Relaxed structures from a DFT study of interstitial H in amorphous In-Ga-Zn oxide (In:Ga:Zn = 3:1:2)

They can include metastable forms and reference structures, such as a clean host or a free molecule. Learned potentials proposed many of the starting structures, and made any amorphous part.

A periodic cell (Ga12HIn36O96Zn24, charge -1), relaxed in HSE06:
169
Lattice="12.9333 0 0 0 12.9333 0 0 0 12.9333" pbc="T T T"
O 4.109 11.54 0.138
O 7.319 6.705 0.263
O 8.048 4.062 0.435
O 7.086 10.563 0.357
Ga 1.109 5.048 0.483
O 7.498 0.796 0.675
Zn 3.319 2.637 0.721
In 6.195 4.769 0.926
Zn 11.235 6.568 1.033
O 10.581 12.532 0.976
O 10.537 3.021 1.142
O 4.472 5.715 1.126
O 0.03 0.598 1.2
O 12.417 5.12 1.239
O 1.959 6.642 1.166
In 8.926 11.236 1.203
Ga 12.41 11.776 1.205
O 12.163 8.319 1.294
In 1.386 8.784 1.288
Zn 5.845 9.299 1.434
Zn 8.482 7.684 1.482
O 2.029 3.874 1.569
O 9.737 9.303 1.56
O 3.201 1.188 2.077
In 3.727 11.968 2.114
O 9.653 6.298 2.188
In 10.903 1.332 2.271
In 9.085 4.176 2.301
O 5.683 12.629 2.268
Ga 7.23 0.973 2.547
O 1.778 11.835 2.522
In 3.119 5.481 2.686
O 7.121 8.428 2.709
O 12.34 10.661 2.653
Ga 11.248 9.151 2.799
O 8.776 2.098 2.856
O 4.771 10.145 2.899
O 8.084 12.074 2.929
In 1.28 0.971 3.017
O 6.994 4.933 2.954
In 12.656 4.224 3.096
O 12.6 2.23 3.319
Zn 4.133 2.045 3.55
O 6.056 2.057 3.502
O 1.656 8.735 3.478
O 10.692 4.396 3.763
O 4.265 6.892 3.75
O 4.05 4.013 3.935
In 6.39 6.814 3.874
In 6.225 11.365 3.894
O 10.708 0.225 3.982
O 1.261 5.399 4.023
O 11.735 7.715 4.005
Zn 8.413 8.955 4.166
O 10.108 9.912 4.187
In 1.063 10.764 4.158
In 10.259 6.303 4.34
In 3.686 8.814 4.282
O 2.423 1.889 4.671
Zn 9.163 2.127 4.739
In 6.25 3.724 4.737
In 9.218 11.922 4.741
O 8.401 7.107 4.828
O 0.588 12.727 4.819
In 0.707 7.469 4.94
O 3.022 10.588 5.105
O 7.577 10.389 5.188
O 7.997 0.585 5.298
In 2.354 3.932 5.282
O 5.505 8.357 5.485
O 5.349 12.332 5.519
O 8.245 3.766 5.619
O 6.173 5.641 5.673
In 11.812 0.607 5.761
O 0.159 9.714 5.756
Zn 11.186 9.965 5.801
O 10.607 2.222 6.024
O 2.547 7.57 6.017
Zn 1.891 0.605 6.063
In 4.43 6.639 6.337
O 0.569 3.889 6.402
Ga 4.056 11.361 6.38
O 10.57 11.859 6.413
O 5.63 2.656 6.504
O 10.342 5.903 6.494
In 8.096 5.759 6.592
In 6.533 0.81 6.695
O 3.538 4.787 6.731
O 12.819 6.933 6.901
In 6.749 9.309 6.873
O 2.834 12.36 7.273
O 0.279 0.945 7.378
In 9.275 2.871 7.396
In 12.082 4.954 7.367
O 3.052 2.196 7.467
Zn 10.926 7.531 7.548
O 10.519 9.346 7.501
Zn 0.592 10.164 7.53
O 4.905 10.273 7.642
Zn 1.146 2.649 7.719
Ga 4.466 3.463 7.706
O 7.671 7.576 7.672
Zn 1.638 7.239 7.796
O 8.081 1.364 8.125
O 7.684 10.752 8.129
In 9.773 11.119 8.205
O 8.437 4.544 8.339
O 4.571 7.457 8.319
O 5.364 0.196 8.396
Ga 3.6 0.713 8.436
O 11.044 3.474 8.598
O 5.401 4.747 8.68
O 1.683 9.053 8.671
O 12.717 11.156 8.944
Zn 0.456 0.016 9.095
O 2.4 5.943 9.08
In 3.688 9.172 9.094
O 10.046 6.944 9.244
In 6.034 11.376 9.28
Ga 4.237 5.986 9.384
Ga 8.279 7.452 9.391
O 1.026 3.319 9.537
Zn 10 4.924 9.511
O 12.45 5.734 9.491
O 2.32 0.503 9.742
Zn 7.015 4.375 9.688
O 9.879 12.435 9.721
O 4.208 2.658 9.755
Zn 12.127 2.576 9.975
In 8.296 0.874 10.079
Ga 1.114 5.103 10.078
O 4.944 10.073 10.439
Zn 2.436 2.427 10.457
O 7.574 6.107 10.483
O 7.617 8.763 10.516
Zn 11.451 6.962 10.645
In 0.536 10.181 10.603
O 12.449 0.72 10.729
O 7.098 2.622 10.776
H 1.928 7.939 10.781
O 7.21 12.158 10.875
O 2.842 8.119 11.02
O 4.817 6.165 11.105
O 12.374 8.578 11.084
O 2.323 10.893 11.121
Ga 5.293 2.367 11.214
O 9.931 4.513 11.35
Zn 7.954 10.399 11.392
O 4.947 0.591 11.517
O 9.702 1.576 11.619
In 6.292 7.568 11.599
In 10.841 12.537 11.589
In 3.024 12.732 11.637
O 1.805 5.275 11.757
O 12.436 3.17 11.851
Zn 3.705 9.831 12.089
O 9.701 10.733 12.084
O 2.267 1.668 12.247
Zn 8.757 5.798 12.158
Ga 10.683 3.174 12.29
O 10.326 7.164 12.297
O 12.366 11.082 12.4
Zn 0.336 1.537 12.456
Zn 8.049 2.318 12.61
In 3.439 6.723 12.569
In 11.05 9.186 12.601
O 5.043 3.171 12.864
O 4.866 8.449 12.911
In 6.073 12.402 12.872

A periodic cell (Ga12HIn36O96Zn24, charge -1), relaxed in r2SCAN:
169
Lattice="12.9333 0 0 0 12.9333 0 0 0 12.9333" pbc="T T T"
O 4.846 8.522 0.025
O 4.045 11.557 0.02
O 7.157 6.751 0.192
O 7.97 4.124 0.319
O 7.164 10.612 0.371
O 7.464 0.851 0.677
Zn 3.214 2.813 0.715
In 6.074 4.903 0.819
O 10.51 12.681 0.978
O 12.785 5.473 1.087
O 4.26 5.737 1.082
Zn 11.21 6.52 1.138
O 0.072 0.596 1.264
O 10.635 3.355 1.273
Zn 8.532 7.666 1.312
In 8.962 11.327 1.27
Ga 0.068 11.662 1.318
In 1.342 7.951 1.401
O 12.197 8.324 1.371
Zn 5.914 9.304 1.391
O 9.761 9.361 1.667
O 2.015 3.683 2.008
In 3.707 11.952 2.031
O 3.206 1.111 2.065
In 10.952 1.397 2.226
In 8.886 4.202 2.229
O 1.73 11.526 2.23
O 5.677 12.624 2.195
O 9.645 6.2 2.277
Ga 7.249 0.993 2.527
O 7.206 8.448 2.611
O 8.8 2.175 2.806
In 3.2 5.363 2.789
O 4.78 10.139 2.828
O 12.265 10.826 2.789
In 0.091 4.322 2.854
O 6.912 4.957 2.867
Ga 11.248 9.311 2.869
In 1.309 1.228 3.003
O 8.099 12.198 3.023
O 12.542 2.365 3.286
O 1.663 8.763 3.391
Zn 4.215 1.958 3.51
O 6.125 1.977 3.605
O 4.323 6.893 3.753
In 6.442 6.877 3.848
In 6.191 11.39 3.847
O 4.203 3.941 4.012
O 1.477 5.522 4.076
O 11.731 7.952 4.068
Zn 8.401 9.082 4.072
O 10.588 0.542 4.153
O 11.513 4.87 4.203
In 3.697 8.855 4.245
In 1.061 10.813 4.18
In 10.274 6.501 4.327
O 10.071 10.058 4.281
O 2.566 1.821 4.668
Zn 9.307 2.167 4.701
O 0.608 12.841 4.693
In 6.277 3.733 4.766
O 8.374 7.251 4.796
In 0.738 7.513 4.93
O 3.092 10.749 4.944
In 9.205 12.011 4.896
O 7.552 10.48 5.179
In 2.476 3.853 5.335
O 5.553 8.426 5.449
O 8.156 0.773 5.542
O 8.33 3.807 5.481
O 5.355 12.425 5.468
O 6.224 5.68 5.671
In 11.846 0.704 5.836
O 0.23 9.772 5.825
Zn 11.227 9.895 5.806
O 2.618 7.745 5.933
Zn 1.895 0.606 6.044
O 10.773 2.568 6.179
O 0.679 3.565 6.275
In 11.829 4.547 6.307
In 4.452 6.701 6.27
Ga 4.054 11.454 6.343
O 10.243 6.031 6.419
O 10.652 11.876 6.506
O 5.708 2.764 6.628
In 8.128 5.837 6.585
In 6.449 0.82 6.729
O 3.553 4.869 6.775
O 12.915 6.859 6.789
In 6.803 9.36 6.865
O 2.828 12.408 7.27
O 3.042 2.255 7.445
In 9.042 2.714 7.356
O 0.256 0.847 7.46
O 4.955 10.367 7.591
Zn 1.71 7.285 7.69
Zn 11.175 7.274 7.703
O 7.671 7.624 7.719
O 10.988 9.284 7.658
Zn 1.118 2.583 7.841
Ga 4.445 3.515 7.777
Zn 0.205 9.907 7.759
O 7.896 1.254 8.204
O 4.257 7.51 8.245
O 7.851 10.71 8.162
O 8.421 4.533 8.28
O 5.279 0.157 8.425
In 9.996 11.037 8.352
Ga 3.543 0.785 8.493
O 11.885 4.939 8.457
O 5.257 4.829 8.822
O 1.643 8.956 8.79
O 2.09 5.883 9.046
In 3.676 9.408 9.011
O 10.242 2.562 9.229
Zn 0.498 12.774 9.165
Zn 10.135 4.62 9.33
Ga 3.955 6.04 9.321
O 10.077 6.882 9.33
O 12.72 11.014 9.289
In 6.19 11.425 9.314
Ga 8.336 7.469 9.424
Ga 0.484 5.092 9.462
O 0.797 3.239 9.629
Zn 6.981 4.435 9.624
O 2.215 0.586 9.732
O 4.108 2.65 9.774
O 10.042 12.413 9.854
Zn 11.977 2.282 9.955
In 8.675 1.081 10.066
O 7.398 6.176 10.438
O 5.257 9.766 10.359
O 2.745 10.855 10.61
O 7.099 2.728 10.741
Zn 2.431 2.991 10.731
O 7.892 8.748 10.673
In 0.868 9.925 10.775
O 12.522 0.648 10.898
O 7.352 12.221 10.893
Zn 10.987 6.589 11.002
O 4.412 6.651 10.976
O 12.238 8.463 11.043
O 12.805 5.864 11.056
Ga 5.301 2.397 11.171
H 12.844 7.729 11.281
O 10.037 4.721 11.35
Zn 8.09 10.477 11.375
O 5.026 0.608 11.453
In 6.144 7.815 11.459
In 3.085 12.8 11.48
In 10.974 12.479 11.78
O 9.727 1.683 11.872
O 2.223 4.629 11.996
O 12.429 3.16 12.07
Zn 8.506 5.75 12.059
Zn 3.723 9.806 12.063
O 9.82 10.729 12.162
O 2.322 1.697 12.265
O 1.977 8.676 12.251
Ga 10.59 3.279 12.371
Ga 0.457 4.738 12.44
Zn 0.434 1.463 12.494
In 3.098 6.65 12.546
Zn 7.912 2.341 12.563
O 10.081 7.275 12.623
O 12.608 10.955 12.566
In 11.096 9.214 12.722
O 5.004 3.227 12.83
In 6.103 12.401 12.822

A periodic cell (Ga12HIn36O96Zn24, charge -1), relaxed in HSE06:
169
Lattice="12.9333 0 0 0 12.9333 0 0 0 12.9333" pbc="T T T"
O 4.884 8.566 0.041
O 7.136 6.741 0.188
O 7.961 4.139 0.298
Zn 3.142 3.361 0.397
O 7.18 10.637 0.384
O 7.413 0.917 0.681
In 6.066 4.907 0.798
O 4.117 5.45 1.025
O 10.489 12.717 0.955
O 12.796 5.39 1.06
Zn 11.329 6.579 1.164
O 0.18 0.495 1.298
O 10.565 3.309 1.25
Zn 8.588 7.618 1.312
In 8.986 11.32 1.273
Ga 0.123 11.594 1.286
O 12.288 8.408 1.368
In 1.477 8.612 1.407
Zn 5.981 9.315 1.429
O 9.813 9.382 1.675
O 1.779 10.83 1.826
In 3.684 11.728 2.024
O 2.043 3.553 2.079
In 10.893 1.394 2.227
In 8.866 4.198 2.198
O 5.669 12.59 2.178
O 9.71 6.167 2.269
O 3.109 0.692 2.413
Ga 7.211 0.998 2.525
O 7.262 8.398 2.596
O 8.764 2.19 2.83
In 0.127 4.34 2.848
O 6.907 4.952 2.842
O 12.312 10.856 2.823
In 3.252 5.321 2.867
Ga 11.283 9.338 2.883
O 4.825 10.091 2.883
In 1.285 1.365 3.003
O 8.105 12.196 3
O 12.471 2.398 3.216
Zn 4.157 1.867 3.546
O 4.392 6.976 3.49
O 1.674 8.735 3.548
O 6.076 1.969 3.608
In 6.448 6.851 3.849
In 6.187 11.44 3.85
O 4.212 3.918 4.077
O 1.523 5.512 4.071
O 11.746 7.96 4.062
Zn 8.407 9.063 4.065
O 10.571 0.533 4.151
O 11.601 4.93 4.229
In 1.072 10.78 4.215
In 10.303 6.508 4.313
In 3.723 8.786 4.321
O 10.069 10.057 4.285
O 0.627 12.814 4.63
O 2.475 1.919 4.716
Zn 9.253 2.13 4.722
In 6.25 3.698 4.801
O 8.386 7.216 4.779
In 0.754 7.444 4.949
O 3.104 10.72 4.934
In 9.187 11.993 4.871
O 7.52 10.452 5.151
In 2.49 3.885 5.413
O 8.091 0.715 5.491
O 8.299 3.776 5.516
O 5.545 8.344 5.501
O 5.348 12.432 5.477
O 6.222 5.666 5.671
In 11.827 0.649 5.811
Zn 11.213 9.892 5.823
O 2.696 7.635 5.947
O 0.205 9.833 5.853
Zn 1.878 0.601 6.008
O 10.752 2.539 6.179
O 0.678 3.684 6.33
In 11.773 4.503 6.307
Ga 4.048 11.462 6.333
O 10.243 6.028 6.397
In 4.535 6.686 6.476
O 10.602 11.882 6.496
In 8.137 5.839 6.563
In 6.446 0.824 6.739
O 5.714 2.768 6.699
O 3.596 4.867 6.825
O 0 6.967 6.819
In 6.797 9.37 6.856
O 2.824 12.424 7.25
O 0.241 0.823 7.401
O 3.019 2.269 7.429
In 9.041 2.739 7.381
O 4.939 10.349 7.562
Zn 1.733 7.292 7.718
Zn 11.173 7.264 7.717
O 7.65 7.622 7.707
O 10.938 9.303 7.674
Zn 1.082 2.559 7.796
Zn 0.189 9.911 7.769
Ga 4.432 3.511 7.852
O 7.946 1.215 8.163
O 7.816 10.711 8.155
O 8.416 4.561 8.272
In 9.945 11.05 8.332
O 5.266 0.129 8.399
O 11.854 5.009 8.431
O 4.248 7.508 8.395
Ga 3.538 0.801 8.467
O 1.656 8.986 8.776
O 5.188 4.855 8.931
In 3.661 9.457 8.995
O 2.069 5.871 9.064
O 10.23 2.584 9.226
Zn 0.506 12.805 9.162
Zn 10.13 4.644 9.341
O 12.738 11.044 9.282
In 6.183 11.441 9.327
Ga 0.46 5.075 9.439
O 10.062 6.916 9.353
Ga 8.322 7.482 9.413
Ga 3.886 6.048 9.495
O 0.718 3.221 9.571
Zn 6.966 4.459 9.607
O 2.206 0.68 9.728
O 4.12 2.595 9.706
O 10.032 12.397 9.846
In 8.674 1.07 10.046
Zn 11.94 2.271 10.014
O 7.392 6.192 10.437
O 5.231 9.793 10.359
O 2.763 10.983 10.495
Zn 2.344 2.79 10.631
O 7.115 2.713 10.67
O 7.842 8.759 10.652
In 0.889 9.996 10.737
O 12.516 0.628 10.918
O 7.353 12.213 10.885
O 12.8 5.833 11.04
Zn 11.011 6.624 11.011
Ga 5.32 2.385 11.101
O 4.352 6.676 11.139
O 12.279 8.472 11.061
H 12.901 7.767 11.313
O 5.06 0.603 11.412
O 10.044 4.738 11.354
Zn 8.076 10.472 11.406
In 6.146 7.789 11.451
In 3.117 12.837 11.479
O 9.689 1.686 11.836
In 10.966 12.46 11.77
O 2.159 4.392 11.935
Zn 3.814 9.912 11.946
Zn 8.503 5.742 12.049
O 12.385 3.105 12.064
O 2.035 8.914 12.166
O 9.814 10.722 12.172
O 2.353 1.651 12.322
Ga 10.557 3.269 12.36
Ga 0.437 4.692 12.393
Zn 0.458 1.431 12.533
Zn 7.879 2.364 12.519
O 12.554 10.962 12.538
O 5.065 3.282 12.701
O 10.127 7.296 12.662
In 11.12 9.23 12.724
In 6.106 12.434 12.847
In 3.252 7.043 12.862
O 4.103 11.581 12.928

A periodic cell (Ga12In36O96Zn24), relaxed in r2SCAN:
168
Lattice="12.9333 0 0 0 12.9333 0 0 0 12.9333" pbc="T T T"
O 4.879 8.476 0.011
O 4.091 11.483 0.06
O 7.179 6.725 0.207
O 7.978 4.1 0.338
Zn 3.093 3.275 0.418
O 7.153 10.603 0.384
O 7.579 0.777 0.707
In 6.089 4.94 0.824
O 12.833 5.514 1.112
O 4.201 5.753 1.143
Zn 11.283 6.592 1.125
O 10.726 12.617 1.114
O 0.181 0.669 1.347
O 10.667 3.359 1.293
Zn 8.567 7.657 1.324
In 8.957 11.4 1.274
O 12.174 8.438 1.373
In 1.225 9.054 1.413
Zn 5.953 9.285 1.378
Ga 12.679 11.814 1.362
O 9.727 9.408 1.667
O 1.673 11.079 1.922
O 2.046 3.567 2.08
In 3.673 11.786 2.084
In 8.907 4.22 2.228
O 5.686 12.597 2.188
O 3.168 0.82 2.289
In 10.966 1.463 2.299
O 9.693 6.211 2.278
Ga 7.288 0.981 2.554
O 7.213 8.406 2.607
O 8.831 2.192 2.838
O 4.808 10.074 2.838
In 0.093 4.375 2.866
O 6.914 4.953 2.865
In 3.258 5.272 2.887
Ga 11.192 9.324 2.882
O 12.272 10.815 2.872
In 1.354 1.423 3.039
O 8.132 12.201 3.041
O 12.527 2.435 3.372
O 1.733 8.69 3.398
Zn 4.244 1.837 3.542
O 6.148 1.968 3.593
O 4.344 6.843 3.798
In 6.204 11.401 3.842
In 6.468 6.85 3.869
O 4.243 3.87 4.073
O 1.518 5.506 4.083
O 11.733 7.977 4.079
Zn 8.37 9.077 4.066
O 10.601 0.534 4.175
O 11.541 4.921 4.226
In 1.078 10.833 4.185
In 10.276 6.522 4.342
In 3.737 8.817 4.285
O 10.044 10.04 4.294
O 0.651 12.847 4.646
O 2.596 1.839 4.75
Zn 9.304 2.154 4.753
In 6.302 3.695 4.799
O 8.378 7.255 4.821
In 0.749 7.474 4.908
O 3.115 10.762 4.879
In 9.223 11.986 4.924
O 7.538 10.476 5.176
In 2.533 3.828 5.419
O 8.145 0.733 5.511
O 8.344 3.784 5.529
O 5.58 8.395 5.459
O 5.351 12.437 5.455
O 6.249 5.648 5.689
In 11.868 0.68 5.831
O 0.262 9.744 5.777
Zn 11.243 9.832 5.778
O 2.634 7.728 5.943
Zn 1.915 0.57 6.044
O 10.798 2.55 6.207
O 0.696 3.608 6.276
In 11.826 4.545 6.311
In 4.477 6.666 6.273
Ga 4.078 11.435 6.316
O 10.246 6.029 6.431
O 10.696 11.849 6.498
O 5.706 2.722 6.647
In 8.141 5.822 6.621
In 6.488 0.799 6.739
O 12.926 6.848 6.777
O 3.601 4.843 6.856
In 6.846 9.337 6.866
O 2.833 12.344 7.274
O 0.294 0.819 7.438
In 9.102 2.742 7.427
O 3.033 2.217 7.495
O 11.02 9.249 7.625
O 4.964 10.327 7.553
Zn 1.702 7.248 7.686
Zn 11.182 7.26 7.706
O 7.692 7.609 7.747
Zn 0.233 9.914 7.686
Zn 1.087 2.571 7.791
Ga 4.487 3.457 7.843
O 7.932 1.258 8.2
O 4.297 7.472 8.237
O 7.899 10.692 8.158
O 8.464 4.55 8.332
O 5.312 0.107 8.411
In 10.103 11.016 8.369
Ga 3.583 0.713 8.468
O 11.906 4.902 8.45
O 1.643 8.955 8.778
O 5.302 4.782 8.888
O 2.113 5.867 9.05
In 3.68 9.351 8.953
O 12.674 11.058 9.152
Zn 0.516 12.786 9.167
O 10.24 2.566 9.297
Ga 3.981 5.995 9.3
In 6.23 11.388 9.296
Zn 10.184 4.685 9.421
Ga 0.511 5.058 9.442
O 10.115 6.874 9.36
Ga 8.379 7.471 9.447
O 0.803 3.192 9.609
O 4.18 2.571 9.736
Zn 7.041 4.423 9.681
O 2.291 0.51 9.778
O 10.061 12.415 9.849
Zn 11.969 2.285 9.993
In 8.663 1.054 10.084
O 5.142 9.845 10.352
Zn 2.384 2.532 10.48
O 7.454 6.177 10.476
O 7.842 8.782 10.647
In 0.671 9.855 10.677
O 7.136 2.676 10.78
O 12.586 0.654 10.915
O 4.419 6.682 10.937
O 2.514 10.752 10.861
O 7.319 12.238 10.894
O 12.837 5.827 11.006
Zn 11.232 6.894 10.957
O 11.982 8.702 10.985
Ga 5.324 2.388 11.187
O 10.086 4.7 11.399
Zn 8.052 10.492 11.405
In 6.187 7.748 11.467
O 4.975 0.632 11.572
In 3.054 12.724 11.617
In 10.986 12.518 11.761
O 9.791 1.615 11.921
Zn 3.781 9.771 12.039
O 12.466 3.16 12.093
Zn 8.623 5.774 12.087
O 2.226 4.747 12.213
O 9.734 10.879 12.23
O 2.348 1.726 12.275
Ga 10.618 3.263 12.389
Ga 0.412 4.79 12.433
In 3.159 6.652 12.542
Zn 0.46 1.485 12.552
Zn 7.963 2.313 12.602
O 10.086 7.278 12.633
O 2.067 8.428 12.598
O 12.546 10.984 12.623
O 4.993 3.379 12.744
In 11.003 9.285 12.699
In 6.096 12.404 12.879
